Relaxed structures from a DFT study of these cases:
- an O vacancy with added 2 H near the interface of amorphous Al2O3 on amorphous InGaZnO4
- an O vacancy near the interface of amorphous Al2O3 on amorphous InGaZnO4

They can include metastable forms and reference structures, such as a clean host or a free molecule. Learned potentials proposed many of the starting structures, and made any amorphous part.

A periodic cell (Al52Ga20H2In20O157Zn20, charge +4), relaxed in r2SCAN:
271
Lattice="11 0 0 0 11 0 0 0 25.6374" pbc="T T T"
Ga 8.389 3.724 0.221
O 0.396 9.81 0.379
In 2.628 4.126 0.531
In 3.807 7.396 0.482
O 7.691 9.771 0.458
Zn 3.469 1.005 0.571
O 1.57 7.429 0.678
O 5.914 7.367 0.934
Zn 8.114 0.737 1.116
In 10.946 6.052 1.067
In 9.465 8.983 1.135
O 8.99 5.189 1.175
Ga 5.854 5.395 1.23
O 5.889 3.317 1.272
O 3.973 5.515 1.339
H 5.465 10.799 1.403
O 9.181 2.465 1.477
Zn 0.097 2.817 1.584
O 3.099 2.426 1.739
O 0.582 0.944 1.77
Zn 1.623 9.025 1.896
O 4.898 0.227 2.067
O 0.958 4.426 2.126
O 3.459 8.529 2.313
Ga 5.651 1.987 2.441
O 9.721 7.395 2.541
O 9.123 10.496 2.572
O 7.282 1.339 2.992
O 6.452 5.61 3.041
Zn 8.579 5.632 3.063
Ga 10.731 0.186 3.187
Zn 8.797 2.567 3.433
Ga 2.865 1.939 3.493
O 1.179 6.702 3.462
O 0.576 9.512 3.477
In 4.344 9.877 3.695
Zn 3.07 7.098 3.771
O 4.683 2.456 3.925
Ga 1.47 4.87 3.873
Ga 10.794 7.802 3.999
O 6.259 9.178 3.962
O 2.816 0.222 4.106
O 9.346 4.194 4.226
Zn 5.151 4.542 4.152
In 7.731 10.661 4.268
O 1.721 3.005 4.373
O 3.349 5.222 4.371
O 10.154 1.315 4.524
In 6.396 7.214 4.514
O 3.245 8.584 5.035
O 8.274 6.701 5.084
Zn 1.709 9.821 5.081
O 6.454 3.805 5.41
Zn 0.037 2.935 5.527
Ga 5.61 2.188 5.636
O 6.502 0.617 5.718
O 0.886 4.921 5.723
O 10.856 8.018 5.772
O 8.947 9.984 5.768
In 8.482 4.702 6.063
O 5.238 6.66 6.129
In 2.734 3.97 6.285
O 3.994 2.185 6.517
O 1.013 10.605 6.7
In 9.969 0.512 6.824
Zn 0.443 6.436 6.806
In 8.902 8.096 6.8
O 9.576 2.684 6.939
In 3.98 8.095 6.972
Zn 2.626 0.836 7.077
O 1.364 2.519 7.095
O 4.216 10.231 7.236
O 9.6 6.092 7.441
Zn 5.705 5.358 7.549
O 1.897 7.566 7.606
In 6.44 10.705 7.648
O 4.005 4.422 7.85
O 7.425 4.461 7.848
O 7.07 8.655 7.757
Ga 0.925 9.161 7.904
O 8.411 0.383 8.271
O 6.011 1.83 8.424
In 8.014 2.542 8.537
Ga 4.342 2.663 8.494
O 10.209 8.826 8.477
In 0.242 3.058 8.778
O 3.293 1.097 9.008
O 10.925 0.954 9.073
Zn 8.608 5.479 9.086
O 4.239 8.236 9.071
Ga 3.898 10.141 9.147
O 1.993 9.692 9.348
O 5.917 6.053 9.384
Zn 2.303 7.516 9.631
O 9.467 3.76 9.654
In 6.344 8.11 9.693
O 5.702 10.37 9.745
Zn 1.588 0.496 9.972
O 1.68 3.872 10.003
Ga 10.025 7.875 10.11
O 8.344 7.045 10.217
In 9.375 0.161 10.279
O 4.521 3.368 10.313
O 0.515 6.875 10.379
Zn 6.003 1.246 10.475
Ga 4.736 5.23 10.498
O 7.894 1.686 10.558
O 3.217 6.331 10.829
Ga 2.878 2.966 11.168
O 9.73 9.341 11.216
O 2.113 1.364 11.567
In 1.195 5.272 11.636
In 9.124 2.943 11.728
O 3.389 9.335 11.799
Zn 7.541 6.351 12.02
Ga 4.219 7.494 12.011
O 5.896 8.466 11.959
O 10.109 0.969 12.14
O 5.436 5.907 12.131
O 5.193 1.207 12.206
O 10.992 3.549 12.329
O 8.158 4.624 12.449
Zn 4.96 10.322 12.401
O 2.829 4.139 12.557
Ga 0.805 1.279 12.847
Ga 9.777 8.99 13.035
O 8.289 7.817 13.227
Ga 2.236 9.123 13.256
O 0.495 8.281 13.368
Zn 4.329 4.823 13.487
O 3.189 7.374 13.501
Ga 5.982 1.981 13.642
O 0.479 5.585 13.617
O 7.867 2.163 13.68
Ga 6.666 8.473 13.785
O 1.438 10.773 13.764
O 5.892 3.779 13.987
Al 10.968 3.965 14.121
Al 7.708 4.102 14.077
O 6.217 10.225 14.075
O 0.483 2.205 14.409
O 9.493 10.069 14.499
Al 0.587 6.985 14.595
In 9.341 1.171 14.873
O 9.334 3.815 14.918
O 7.403 5.636 15.038
O 2.989 9.267 15.092
O 5.673 7.658 15.227
O 4.074 5.711 15.322
Al 3.551 7.539 15.309
O 5.323 1.488 15.351
Al 1.796 10.492 15.509
O 10.154 7.297 15.561
O 2.986 3.369 15.732
O 1.901 6.766 15.71
Al 6.165 10.974 15.681
Al 5.767 5.766 15.837
O 0.621 4.225 15.95
Al 2.393 5.036 16.032
Al 8.605 6.543 16.028
Al 9.769 9.045 15.957
Al 1.298 2.488 16.104
O 7.818 0.364 16.237
O 2.146 0.974 16.306
O 8.132 8.319 16.293
Al 4.549 2.798 16.357
O 0.377 9.746 16.362
O 10.423 1.905 16.662
Al 9.72 3.627 16.742
O 5.68 4.162 16.764
O 5.479 9.813 16.814
Al 6.467 8.274 16.9
O 8.886 5.227 17.22
O 8.009 2.905 17.296
O 3.881 7.701 17.273
O 6.599 6.455 17.377
Al 7.197 4.424 17.651
Al 7.893 1.239 17.773
O 2.43 5.219 17.803
Al 4.122 9.34 17.834
O 2.69 10.221 17.839
O 4.222 1.994 17.887
O 1.487 2.616 18.057
Al 0.915 9.655 18.082
Al 2.576 1.084 18.151
Al 2.635 6.89 18.282
O 10.282 3.59 18.548
O 1.307 7.997 18.532
O 6.431 0.679 18.602
O 10.147 9.164 18.63
Al 10.805 1.827 18.665
Al 1.141 4.322 18.705
O 6.719 8.592 18.675
O 0.799 0.263 18.871
O 9.207 0.853 18.881
O 0.129 5.782 19.041
Al 7.183 6.877 19.137
Al 9.424 5.113 19.261
O 8.918 6.898 19.322
Al 10.66 7.506 19.292
Al 5.041 1.659 19.447
O 7.382 4.853 19.368
Al 6.356 10.16 19.587
O 4.596 9.411 19.682
Al 9.36 10.299 19.722
O 3.342 0.995 19.911
O 3.404 6.757 19.892
O 1.966 4.233 20.347
O 5.939 6.56 20.39
O 0.415 1.974 20.485
O 5.872 2.953 20.467
O 7.832 9.988 20.547
Al 4.717 7.816 20.682
Al 0.876 0.253 20.754
Al 6.109 4.783 20.84
O 5.608 0.44 20.867
O 2.046 9.865 20.912
Al 3.749 10.584 20.94
O 9.656 4.784 20.997
O 0.029 7.588 21.029
Al 2.896 5.552 21.087
O 10.317 10.48 21.147
Al 1.317 3.041 21.479
Al 6.553 1.815 21.753
O 4.355 4.755 21.776
Al 10.963 5.858 21.813
Al 1.612 8.218 21.764
O 3.517 8.204 21.975
O 1.728 6.336 22.145
O 5.934 8.718 22.054
O 8.183 2.48 22.242
Al 7.458 9.642 22.232
O 7.059 5.027 22.432
Al 8.776 4.325 22.471
O 0.941 0.493 22.613
O 2.69 2.465 22.553
O 0.449 4.037 22.601
O 3.935 10.938 22.808
Al 4.117 3.432 22.942
Al 10.512 10.268 22.899
O 8.969 9.126 23.029
O 7.106 0.269 23.06
O 5.558 2.399 23.139
O 9.684 6.014 23.102
Al 2.466 0.84 23.293
Al 4.589 8.402 23.345
O 0.673 8.88 23.267
Al 5.443 0.172 23.849
Al 8.55 1.595 23.768
Al 9.186 7.52 23.779
Al 6.453 5.96 23.863
O 4.907 6.806 24.067
O 9.349 3.574 24.187
O 9.919 0.475 24.275
Al 0.149 3.78 24.272
O 7.518 7.33 24.353
O 5.477 9.478 24.53
O 2.955 8.707 24.618
O 4.082 3.651 24.704
H 2.948 9.677 24.778
Al 0.938 8.411 24.936
O 2.215 0.342 24.973
Al 5.739 2.837 25.083
O 7.515 2.078 25.172
O 6.664 4.719 25.167
O 0.986 5.029 25.167
O 10.206 7.668 25.243
O 5.128 1.116 25.287
O 0.654 2.427 25.28
Al 6.663 8.496 25.437
Al 0.482 0.634 25.547

A periodic cell (Al52Ga20H2In20O157Zn20, charge +4), relaxed in r2SCAN:
271
Lattice="11 0 0 0 11 0 0 0 25.6374" pbc="T T T"
Ga 8.371 3.684 0.231
O 0.319 9.795 0.366
O 7.723 9.765 0.438
In 2.625 4.064 0.507
In 3.778 7.312 0.453
O 1.553 7.424 0.562
Zn 3.575 0.856 0.757
O 5.89 7.361 0.897
Zn 8.028 0.69 1.148
In 10.927 6 1.091
O 8.964 5.156 1.182
Ga 5.847 5.372 1.234
In 9.407 8.943 1.221
O 5.837 3.269 1.291
O 3.96 5.46 1.329
O 9.177 2.42 1.449
Zn 0.112 2.784 1.602
O 0.482 0.897 1.743
O 2.926 2.373 1.706
Zn 1.608 8.946 1.893
O 4.84 0.268 2.115
O 0.927 4.407 2.139
O 3.434 8.468 2.282
Ga 5.641 1.892 2.453
O 9.725 7.341 2.552
O 9.086 10.454 2.631
O 7.302 1.343 3.028
O 6.442 5.616 3.029
Zn 8.549 5.603 3.076
Ga 10.705 0.151 3.21
Zn 8.812 2.551 3.427
O 1.19 6.703 3.406
Ga 2.882 1.933 3.497
O 0.567 9.48 3.455
In 4.324 9.908 3.583
Zn 3.082 7.107 3.792
O 4.677 2.513 3.918
Ga 1.484 4.871 3.868
Ga 10.804 7.772 4.006
O 6.221 9.167 4.005
O 2.765 0.236 4.144
Zn 5.144 4.533 4.118
O 9.341 4.18 4.227
In 7.68 10.645 4.295
O 1.745 3.02 4.381
O 3.351 5.241 4.368
O 10.177 1.316 4.529
In 6.372 7.21 4.535
O 3.258 8.612 5.009
O 8.258 6.691 5.084
Zn 1.709 9.828 5.076
O 6.441 3.842 5.424
Zn 0.052 2.936 5.522
Ga 5.606 2.216 5.624
O 0.889 4.94 5.713
O 6.522 0.664 5.751
O 10.85 8.007 5.768
O 8.942 9.985 5.771
In 8.475 4.696 6.066
O 5.218 6.664 6.149
In 2.737 3.979 6.281
O 4.001 2.196 6.523
O 1.001 10.606 6.7
In 9.96 0.517 6.818
Zn 0.439 6.436 6.82
In 8.894 8.098 6.796
O 9.58 2.692 6.94
In 3.973 8.125 6.955
Zn 2.634 0.835 7.055
O 1.367 2.526 7.093
O 4.207 10.252 7.246
O 9.593 6.094 7.442
Zn 5.697 5.354 7.547
O 1.892 7.58 7.6
In 6.43 10.722 7.659
O 7.062 8.669 7.754
O 3.993 4.429 7.862
O 7.421 4.46 7.857
Ga 0.92 9.173 7.908
O 8.408 0.391 8.277
O 6.004 1.837 8.453
In 8.012 2.545 8.539
Ga 4.332 2.667 8.495
O 10.202 8.827 8.472
In 0.238 3.064 8.769
O 3.283 1.106 9.008
O 10.918 0.965 9.081
Zn 8.601 5.483 9.086
O 4.231 8.244 9.063
Ga 3.888 10.149 9.154
O 5.915 6.057 9.384
O 1.985 9.698 9.355
Zn 2.304 7.52 9.621
O 9.466 3.767 9.655
In 6.334 8.116 9.682
O 5.692 10.374 9.759
Zn 1.584 0.51 9.965
O 1.671 3.878 10.003
Ga 10.02 7.88 10.104
O 8.338 7.052 10.216
In 9.371 0.17 10.285
O 4.514 3.375 10.319
O 0.511 6.881 10.373
Zn 5.995 1.264 10.476
Ga 4.73 5.236 10.492
O 7.893 1.692 10.566
O 3.211 6.338 10.828
Ga 2.87 2.973 11.168
O 9.729 9.347 11.211
O 2.11 1.37 11.567
In 1.191 5.281 11.629
In 9.122 2.956 11.723
O 3.391 9.342 11.797
Zn 7.533 6.358 12.01
Ga 4.215 7.499 12.009
O 5.894 8.467 11.96
O 5.428 5.912 12.13
O 10.099 0.976 12.158
O 5.19 1.215 12.208
O 10.988 3.558 12.329
O 8.152 4.633 12.448
Zn 4.97 10.327 12.383
O 2.82 4.144 12.56
Ga 0.803 1.288 12.845
Ga 9.776 8.993 13.028
O 8.29 7.819 13.228
Ga 2.238 9.135 13.252
O 0.497 8.291 13.364
Zn 4.325 4.828 13.48
O 3.186 7.384 13.501
Ga 5.979 1.991 13.64
O 0.486 5.592 13.616
O 7.863 2.176 13.685
Ga 6.666 8.478 13.779
O 1.437 10.782 13.764
O 5.887 3.788 13.994
Al 10.969 3.975 14.117
Al 7.706 4.109 14.075
O 6.223 10.23 14.071
O 0.484 2.215 14.409
O 9.493 10.075 14.49
Al 0.592 6.995 14.589
In 9.345 1.178 14.857
O 9.336 3.829 14.915
O 7.402 5.639 15.041
O 2.987 9.275 15.095
O 5.674 7.663 15.226
O 4.071 5.718 15.321
Al 3.55 7.547 15.305
O 5.324 1.493 15.351
Al 1.791 10.499 15.506
O 10.157 7.305 15.551
O 2.984 3.377 15.733
O 1.9 6.776 15.713
Al 6.172 10.981 15.674
Al 5.765 5.771 15.832
Al 9.768 9.051 15.943
O 0.621 4.235 15.953
Al 2.394 5.045 16.029
Al 8.611 6.55 16.018
Al 1.297 2.498 16.1
O 7.825 0.373 16.23
O 2.139 0.981 16.305
O 8.136 8.323 16.294
Al 4.55 2.805 16.35
O 0.37 9.755 16.363
O 10.423 1.916 16.662
Al 9.723 3.64 16.736
O 5.678 4.169 16.767
O 5.483 9.82 16.808
Al 6.467 8.279 16.894
O 8.893 5.243 17.22
O 8.013 2.919 17.291
O 3.88 7.71 17.271
O 6.599 6.46 17.377
Al 7.2 4.439 17.644
Al 7.898 1.251 17.763
O 2.43 5.23 17.802
Al 4.119 9.352 17.819
O 2.686 10.231 17.839
O 4.218 1.995 17.878
Al 2.573 1.094 18.144
O 1.487 2.626 18.059
Al 0.912 9.664 18.081
Al 2.63 6.903 18.276
O 10.287 3.606 18.547
O 1.305 8.009 18.536
O 6.436 0.685 18.591
O 10.153 9.177 18.644
Al 10.806 1.84 18.658
Al 1.135 4.337 18.695
O 6.718 8.598 18.672
O 0.795 0.274 18.873
O 9.208 0.873 18.881
O 0.13 5.8 19.049
Al 7.188 6.887 19.131
Al 9.425 5.129 19.257
O 8.92 6.914 19.333
Al 10.662 7.522 19.308
Al 5.041 1.66 19.429
O 7.397 4.864 19.363
Al 6.36 10.164 19.579
O 4.59 9.42 19.668
Al 9.368 10.32 19.72
O 3.337 1.004 19.909
O 3.392 6.778 19.894
O 1.957 4.249 20.341
O 5.886 2.96 20.43
O 5.932 6.558 20.369
O 0.413 1.98 20.493
O 7.841 10.003 20.535
Al 4.721 7.825 20.661
Al 0.88 0.261 20.75
Al 6.116 4.79 20.821
O 5.613 0.442 20.852
O 2.038 9.865 20.91
Al 3.739 10.584 20.924
O 9.658 4.798 20.995
Al 2.9 5.558 21.076
O 0.036 7.604 21.051
O 10.321 10.494 21.154
Al 1.299 3.069 21.469
Al 6.581 1.825 21.699
O 4.365 4.752 21.741
Al 10.962 5.865 21.819
Al 1.635 8.217 21.769
O 3.533 8.229 21.983
O 5.962 8.713 21.994
O 1.738 6.338 22.147
O 8.191 2.501 22.22
Al 7.474 9.65 22.219
O 7.051 5.02 22.43
O 2.678 2.508 22.549
Al 8.775 4.325 22.464
O 0.955 0.489 22.628
O 0.43 4.045 22.606
O 3.915 10.971 22.778
Al 4.141 3.438 22.911
Al 10.519 10.266 22.896
O 7.148 0.297 23.011
O 8.985 9.111 23.018
O 5.546 2.347 23.08
O 9.673 6.01 23.106
Al 2.479 0.897 23.261
Al 4.665 8.41 23.305
O 0.737 8.892 23.315
Al 5.456 0.277 23.763
Al 8.518 1.595 23.753
Al 9.119 7.498 23.771
Al 6.43 5.936 23.869
O 4.894 6.801 24.027
O 9.333 3.545 24.192
O 9.898 0.472 24.258
Al 0.132 3.744 24.271
O 7.469 7.329 24.334
O 5.595 9.543 24.423
O 4.102 3.703 24.657
O 3.242 8.909 24.754
H 2.387 10.334 24.875
O 2.187 0.303 24.995
Al 0.712 8.37 24.969
Al 5.698 2.832 25.115
H 3.941 9.517 25.067
O 4.992 1.156 25.189
O 7.464 2.056 25.158
O 0.676 2.37 25.235
O 6.648 4.701 25.18
O 0.96 4.981 25.186
O 10.093 7.628 25.269
Al 6.656 8.523 25.441
Al 0.341 0.624 25.56

A periodic cell (Al52Ga20H2In20O157Zn20, charge +4), relaxed in r2SCAN:
271
Lattice="11 0 0 0 11 0 0 0 25.6374" pbc="T T T"
Ga 8.378 3.686 0.212
O 0.403 9.8 0.375
O 7.716 9.771 0.421
In 2.627 4.13 0.477
In 3.813 7.378 0.457
O 1.563 7.399 0.647
Zn 3.528 0.824 0.662
O 5.91 7.357 0.935
In 10.921 6.034 1.004
Zn 8.033 0.702 1.088
In 9.472 8.992 1.104
O 8.983 5.159 1.152
Ga 5.845 5.367 1.219
O 5.872 3.289 1.277
O 3.966 5.505 1.341
O 9.177 2.426 1.468
O 3.003 2.434 1.638
Zn 0.1 2.805 1.576
O 0.596 0.93 1.796
Zn 1.595 8.966 1.884
O 0.911 4.444 2.114
O 4.642 0.328 2.2
O 3.43 8.485 2.3
Ga 5.603 1.893 2.395
O 9.693 7.379 2.499
O 9.124 10.457 2.591
O 7.259 1.307 2.968
O 6.47 5.603 3.03
Zn 8.575 5.591 3.023
Ga 10.719 0.173 3.195
Ga 2.906 2.039 3.391
Zn 8.765 2.542 3.4
O 1.179 6.732 3.453
O 0.61 9.522 3.48
In 4.327 9.867 3.593
Ga 1.456 4.896 3.839
Zn 3.083 7.096 3.765
O 4.694 2.556 3.901
Ga 10.748 7.786 3.941
O 6.224 9.164 4.009
Zn 5.152 4.548 4.103
O 9.313 4.165 4.221
In 7.691 10.642 4.24
O 1.727 3.021 4.344
O 2.876 0.377 4.368
O 3.339 5.234 4.359
O 10.152 1.311 4.536
In 6.417 7.2 4.503
O 3.249 8.617 5.013
O 8.309 6.72 5.083
H 3.323 0.697 5.182
Zn 1.522 9.48 5.247
Zn 0.002 2.986 5.487
O 6.398 3.872 5.482
Ga 5.599 2.224 5.63
O 6.538 0.676 5.716
O 0.876 4.945 5.694
O 10.919 8.068 5.712
O 8.927 9.967 5.742
In 8.48 4.716 6.061
O 5.245 6.677 6.121
In 2.735 3.952 6.218
O 3.934 2.093 6.454
In 9.926 0.542 6.745
O 0.974 10.61 6.736
Zn 0.47 6.47 6.787
In 8.908 8.112 6.802
O 9.556 2.708 6.921
In 4.023 8.134 6.956
O 1.319 2.579 7.088
Zn 2.433 0.918 7.23
O 4.257 10.241 7.241
O 9.628 6.129 7.427
Zn 5.708 5.336 7.51
O 1.89 7.64 7.595
In 6.45 10.723 7.631
O 4.015 4.371 7.781
O 7.08 8.672 7.766
O 7.451 4.49 7.861
Ga 0.913 9.219 8.01
O 8.434 0.402 8.252
O 6.012 1.846 8.403
In 8.019 2.56 8.529
Ga 4.342 2.658 8.489
O 10.193 8.836 8.499
In 0.243 3.079 8.806
O 3.285 1.119 9.027
O 10.973 0.975 9.107
Zn 8.634 5.499 9.08
O 4.234 8.251 9.07
Ga 3.916 10.157 9.139
O 5.894 6.066 9.345
O 2.013 9.729 9.404
Zn 2.326 7.505 9.613
O 9.472 3.778 9.659
In 6.343 8.115 9.69
O 5.711 10.39 9.742
O 1.694 3.887 10.014
Zn 1.598 0.507 10.068
Ga 10.022 7.876 10.131
O 8.343 7.047 10.223
In 9.396 0.169 10.262
O 4.527 3.387 10.3
O 0.527 6.886 10.37
Zn 6.024 1.248 10.477
O 7.91 1.693 10.543
Ga 4.754 5.245 10.497
O 3.229 6.341 10.829
Ga 2.896 2.994 11.183
O 9.738 9.353 11.22
O 2.159 1.391 11.624
In 1.202 5.29 11.648
In 9.133 2.944 11.734
O 3.394 9.351 11.815
Zn 7.55 6.36 12.031
Ga 4.225 7.512 12.012
O 5.9 8.481 11.952
O 10.132 0.978 12.122
O 5.453 5.923 12.124
O 5.205 1.224 12.201
O 0.001 3.56 12.332
O 8.17 4.631 12.447
Zn 4.96 10.34 12.412
O 2.841 4.171 12.566
Ga 0.813 1.291 12.867
Ga 9.782 9.007 13.042
O 8.293 7.833 13.224
Ga 2.237 9.129 13.265
O 0.496 8.288 13.371
Zn 4.344 4.848 13.492
O 3.195 7.376 13.5
Ga 5.991 1.993 13.642
O 0.466 5.6 13.618
O 7.878 2.168 13.672
Ga 6.67 8.486 13.785
O 1.434 10.778 13.774
O 5.903 3.792 13.98
Al 10.968 3.977 14.127
Al 7.715 4.115 14.076
O 6.217 10.238 14.075
O 0.48 2.217 14.417
O 9.494 10.082 14.504
Al 0.581 6.995 14.604
In 9.34 1.183 14.888
O 9.334 3.819 14.921
O 7.407 5.65 15.031
O 2.992 9.273 15.09
O 5.673 7.669 15.221
O 5.326 1.501 15.348
O 4.08 5.72 15.325
Al 3.556 7.546 15.309
Al 1.801 10.497 15.52
O 10.151 7.308 15.572
O 2.988 3.379 15.73
O 1.905 6.773 15.706
Al 6.164 10.985 15.683
Al 5.773 5.775 15.837
O 0.623 4.236 15.948
Al 2.395 5.044 16.032
Al 8.599 6.556 16.038
Al 9.767 9.057 15.965
Al 1.299 2.499 16.108
O 7.817 0.371 16.239
O 2.149 0.986 16.303
O 8.127 8.334 16.29
Al 4.548 2.806 16.358
O 0.377 9.755 16.364
O 10.424 1.913 16.665
Al 9.718 3.632 16.746
O 5.683 4.169 16.76
O 5.474 9.822 16.81
Al 6.463 8.287 16.899
O 8.881 5.229 17.218
O 8.008 2.906 17.294
O 3.883 7.708 17.27
O 6.605 6.467 17.369
Al 7.197 4.423 17.652
Al 7.892 1.242 17.778
O 2.431 5.226 17.801
Al 4.121 9.348 17.837
O 2.687 10.226 17.824
O 4.22 2 17.885
O 1.486 2.626 18.055
Al 0.914 9.662 18.083
Al 2.573 1.09 18.151
Al 2.633 6.898 18.278
O 10.279 3.595 18.549
O 1.303 8.002 18.523
O 6.428 0.682 18.597
O 10.144 9.173 18.626
Al 10.805 1.833 18.672
Al 1.139 4.331 18.703
O 6.715 8.6 18.673
O 0.803 0.271 18.868
O 9.208 0.859 18.881
O 0.124 5.788 19.027
Al 7.181 6.885 19.134
Al 9.421 5.12 19.258
O 8.915 6.906 19.311
Al 10.658 7.511 19.287
Al 5.039 1.663 19.445
O 7.381 4.861 19.364
Al 6.353 10.166 19.59
O 4.592 9.418 19.678
Al 9.361 10.305 19.725
O 3.338 0.999 19.908
O 3.397 6.768 19.887
O 1.962 4.239 20.343
O 5.934 6.564 20.378
O 0.419 1.977 20.483
O 5.871 2.958 20.455
O 7.831 9.995 20.546
Al 4.715 7.822 20.677
Al 0.885 0.258 20.758
Al 6.103 4.789 20.836
O 5.604 0.445 20.861
O 2.047 9.863 20.9
Al 3.746 10.591 20.944
O 9.648 4.791 20.992
O 0.028 7.587 21.021
Al 2.891 5.561 21.08
O 10.323 10.489 21.145
Al 1.322 3.042 21.477
Al 6.547 1.82 21.748
O 4.354 4.765 21.753
Al 10.957 5.857 21.814
Al 1.61 8.221 21.756
O 3.514 8.204 21.971
O 5.932 8.715 22.038
O 1.723 6.337 22.144
O 8.182 2.472 22.229
Al 7.453 9.643 22.23
O 7.054 5.031 22.429
Al 8.768 4.32 22.464
O 0.961 0.496 22.614
O 2.693 2.477 22.557
O 0.434 4.031 22.588
O 3.935 10.942 22.804
Al 4.125 3.448 22.925
Al 10.515 10.274 22.897
O 8.967 9.123 23.014
O 7.097 0.267 23.058
O 5.563 2.423 23.122
O 9.675 6.013 23.099
Al 2.478 0.854 23.316
Al 4.592 8.399 23.335
O 0.674 8.884 23.254
Al 8.539 1.575 23.755
Al 9.17 7.52 23.769
Al 5.438 0.166 23.863
Al 6.45 5.956 23.869
O 4.898 6.801 24.061
O 9.335 3.568 24.175
O 9.915 0.463 24.259
Al 0.131 3.753 24.255
O 7.507 7.334 24.356
O 5.474 9.469 24.517
O 2.945 8.708 24.616
O 4.099 3.708 24.673
H 2.943 9.679 24.774
Al 0.948 8.405 24.916
O 2.229 0.347 24.992
Al 5.716 2.836 25.078
O 0.978 5.008 25.132
O 7.504 2.064 25.159
O 6.662 4.712 25.17
O 10.207 7.665 25.222
O 5.098 1.14 25.261
O 0.622 2.41 25.274
Al 6.652 8.507 25.45
Al 0.502 0.627 25.558
